Relaxed point defects in Ag2HgGeSeS3 (Cm)

Each is one defect in a periodic cell, named by the atoms that it adds and removes. Nearby atoms may have rearranged, and its site needn't be the most stable one. Unless it was free, the lattice is the bulk crystal's, which may come from another functional.

One interstitial H atom (Ag12Ge6HHg6S18Se6, charge +1), loosely relaxed in r2SCAN:
49
Lattice="-8.0714 3.9876 5.8856 8.1866 -3.9876 5.8983 8.129 7.9752 0.0064" pbc="T T T"
H 1.037 2.287 1.091
S 6.238 6.184 1.471
S 2.234 2.171 1.713
Hg 5.999 3.997 2.854
Ge 6.098 7.94 2.858
Ge 2.019 4.118 2.954
Hg 1.885 -0.392 3.153
S 8.309 3.946 4.136
S 4.234 7.963 4.073
S 4.257 -0.04 4.164
S 0.173 4.02 4.175
Se 7.878 0.062 4.356
Se -4.338 3.905 4.398
Se 3.862 4.02 4.42
Se 11.956 3.984 4.41
Se -0.239 7.911 4.361
Se 7.842 7.933 4.496
Ag 7.546 -2.337 5.298
Ag -3.951 6.123 5.79
Ag 4.542 -1.819 5.926
Ag 4.232 1.791 5.859
Ag 12.43 1.806 5.913
Ag 0.231 2.207 5.873
Ag 8.42 5.677 5.943
Ag 4.271 6.267 5.902
Ag 4.33 9.652 5.897
Ag 0.262 10.071 5.911
Ag 8.335 2.237 5.967
Ag 0.153 5.775 5.975
S 6.27 5.727 7.327
S -1.98 5.776 7.349
S 10.453 6.193 7.294
S 2.189 1.772 7.373
S 10.342 1.802 7.385
S -1.849 2.192 7.367
S 6.213 2.205 7.355
S 2.191 6.148 7.367
S 2.231 9.679 7.372
S 6.438 -2.166 7.493
Ge 2.078 -0.035 8.692
Ge -2.023 3.988 8.7
Ge 6.116 3.983 8.738
Hg 10.046 4.077 8.705
Hg 5.939 7.92 8.665
Hg 5.996 0.12 8.825
Hg 1.999 3.948 8.755
Ge 2.07 7.9 8.752
S 8.347 7.713 9.902
S 4.302 4.01 10.039

One interstitial H atom (Ag12Ge6HHg6S18Se6, charge -1), loosely relaxed in r2SCAN:
49
Lattice="-8.0714 3.9876 5.8856 8.1866 -3.9876 5.8983 8.129 7.9752 0.0064" pbc="T T T"
S 6.176 6.255 1.518
S 2.129 2.091 1.632
Ge 1.997 3.935 2.887
Ge 6.084 8.013 2.876
Hg 5.955 4.048 3.018
Hg 2.023 -0.132 3.135
S 4.223 8 4.118
S 4.263 -0.205 4.249
S 8.279 3.891 4.206
S 0.175 3.957 4.196
Se -0.151 8.002 4.164
Se 7.81 -0.193 4.435
Se -4.326 3.877 4.389
Se 11.908 3.901 4.378
Se 7.869 7.989 4.438
Se 3.787 3.994 4.471
Ag -4.264 6.155 5.664
Ag 4.251 1.71 5.801
Ag 8.312 1.96 5.846
Ag 0.251 5.836 5.822
Ag 0.124 10.109 5.833
Ag 12.418 1.744 5.904
Ag 8.328 5.766 5.862
Ag 4.184 6.256 5.909
Ag 8.412 -2.32 5.957
Ag 4.362 -2 5.957
Ag 0.166 2.203 6.013
H -1.936 7.737 6.036
Ag 4.189 9.665 6.019
S -1.975 6.634 6.793
S 6.219 2.153 7.325
S 6.222 5.731 7.279
S 10.314 6.215 7.304
S 6.313 -2.165 7.437
S 10.313 1.685 7.359
S 2.222 1.762 7.392
S -1.929 2.114 7.399
S 2.127 6.134 7.399
S 2.059 9.712 7.404
Ge 6.112 3.965 8.649
Hg 10.204 3.971 8.582
Ge -2.067 4.151 8.589
Ge 2.042 -0.029 8.731
Ge 1.999 7.923 8.748
Hg 5.971 7.933 8.668
Hg 6.037 0.053 8.806
Hg 1.817 3.934 8.823
S 4.273 4.064 9.898
S 0.216 -0.033 9.999

One interstitial H atom (Ag12Ge6HHg6S18Se6, charge -3), loosely relaxed in r2SCAN:
49
Lattice="-8.0714 3.9876 5.8856 8.1866 -3.9876 5.8983 8.129 7.9752 0.0064" pbc="T T T"
S 2.255 2.246 1.397
S 6.195 5.779 1.468
Ge 6.04 8.057 2.33
Hg 1.901 0.038 2.715
Hg 6.163 3.693 2.788
Ge 2.233 3.93 2.902
Ge 10.142 4.012 2.924
Hg 2.078 7.999 3.075
S 4.242 -0.067 3.999
S 4.354 7.889 4.061
Se 7.858 7.955 4.128
S 0.508 3.908 4.242
H -2.146 5.623 4.217
Se -0.263 7.938 4.248
Se 7.892 0.012 4.28
S 8.377 3.808 4.255
Se 4.054 3.746 4.406
Se 11.859 4.132 4.604
Se -4.733 3.869 4.675
Ag -3.795 6.196 5.63
Ag 8.082 5.861 5.696
Ag 4.439 5.998 5.675
Ag 12.457 1.797 5.811
Ag 0.212 1.95 5.799
Ag 4.343 9.65 5.787
Ag 0.42 5.799 5.862
Ag 0.132 10.053 5.908
Ag 4.077 1.467 6.035
Ag 8.202 -1.983 6.149
Ag 8.397 1.947 6.143
Ag 3.988 -1.54 6.177
S 6.147 2.718 6.898
S -1.819 5.594 7.172
S -1.871 2.09 7.335
S 6.134 -1.349 7.388
S 6.213 6.11 7.44
S 2.336 6.269 7.376
S 2.213 9.693 7.356
S 2.075 1.698 7.513
S 10.438 1.748 7.462
S 9.973 6.209 7.48
Ge 6.14 4.166 8.542
Ge -1.993 3.916 8.627
Hg 1.963 4.054 8.654
Ge 1.833 -0.051 8.947
Hg 6.11 0.473 8.924
Hg 5.939 8.132 9.048
S 4.315 4.082 9.861
S 0.018 0.107 10.289

One interstitial H atom (Ag12Ge6HHg6S18Se6, charge -2, atomic moments summing to 0.7 μB), loosely relaxed in r2SCAN:
49
Lattice="-8.0714 3.9876 5.8856 8.1866 -3.9876 5.8983 8.129 7.9752 0.0064" pbc="T T T"
S 6.166 6.228 1.526
S 2.119 2.106 1.609
Ge 1.993 3.943 2.897
Ge 6.091 8.007 2.856
Hg 2.03 -0.131 3.09
Hg 5.988 3.997 3.066
S 4.237 8.004 4.112
S 4.262 -0.201 4.241
S 0.157 3.95 4.197
S 8.293 3.9 4.218
Se -0.146 8.004 4.154
Se 7.822 -0.196 4.445
Se -4.368 3.86 4.402
Se 11.93 3.882 4.393
Se 7.879 7.993 4.424
Se 3.791 3.995 4.47
Ag -4.271 6.159 5.641
Ag 4.232 1.715 5.79
Ag 8.296 1.968 5.849
Ag 0.245 5.833 5.805
Ag 4.358 -2.006 5.941
Ag 12.414 1.709 5.907
Ag 8.316 5.778 5.867
Ag 4.172 6.249 5.893
Ag 0.112 10.107 5.852
Ag 8.383 -2.334 5.965
Ag 0.155 2.208 6.01
Ag 4.213 9.66 6.017
H -1.871 7.77 6.069
S -2.007 6.611 6.78
S 10.307 1.688 7.339
S 6.205 2.16 7.305
S 6.211 5.757 7.274
S 10.311 6.21 7.305
S 6.298 -2.161 7.438
S 2.209 1.755 7.377
S -1.927 2.142 7.397
S 2.12 6.138 7.391
S 2.075 9.708 7.382
Ge 6.119 3.975 8.619
Hg 10.218 3.956 8.586
Ge -2.055 4.167 8.6
Ge 2.031 -0.031 8.73
Hg 6.013 7.968 8.736
Hg 1.829 3.935 8.819
Ge 2.018 7.927 8.761
Hg 6.039 0.08 8.887
S 4.278 4.058 9.878
S 0.202 -0.045 10.006

One interstitial H atom (Ag12Ge6HHg6S18Se6, atomic moments summing to 0.7 μB), loosely relaxed in r2SCAN:
49
Lattice="-8.0714 3.9876 5.8856 8.1866 -3.9876 5.8983 8.129 7.9752 0.0064" pbc="T T T"
S 6.174 6.241 1.523
S 2.132 2.132 1.579
Ge 1.991 3.96 2.87
Ge 6.069 8.023 2.857
Hg 1.926 -0.098 2.973
Hg 5.94 4.056 2.998
S 0.154 3.97 4.148
S 4.22 8.027 4.113
S 4.214 -0.157 4.213
S 8.284 3.907 4.184
Se -0.196 7.981 4.226
Se 7.889 -0.147 4.429
Se -4.33 3.912 4.37
Se 11.925 3.954 4.378
Se 7.863 8.008 4.415
Se 3.777 3.992 4.456
Ag -4.194 6.167 5.679
Ag 4.237 1.723 5.824
Ag 0.311 5.759 5.842
Ag 8.31 5.776 5.826
Ag 0.089 10.117 5.826
Ag 12.419 1.772 5.914
Ag 8.31 2.036 5.88
Ag 4.221 6.256 5.864
Ag 8.388 -2.324 5.97
Ag 4.266 -1.939 5.976
Ag 0.162 2.223 5.957
Ag 4.189 9.716 5.987
H -1.822 7.457 6.14
S -1.94 6.385 6.944
S 6.207 2.187 7.323
S 6.23 5.749 7.283
S 10.261 6.211 7.327
S 6.277 -2.158 7.4
S 10.312 1.72 7.36
S 2.19 1.769 7.372
S -1.923 2.114 7.394
S 2.179 6.173 7.39
S 2.065 9.728 7.372
Hg 10.166 3.976 8.644
Ge 2.035 -0.014 8.728
Hg 1.911 3.961 8.746
Ge 6.114 3.986 8.664
Hg 5.995 7.866 8.733
Ge 2.011 7.955 8.745
Hg 6.02 0.062 8.769
Ge -2.034 3.918 8.763
S 4.29 4.075 9.938
S 0.208 -0.007 10.006
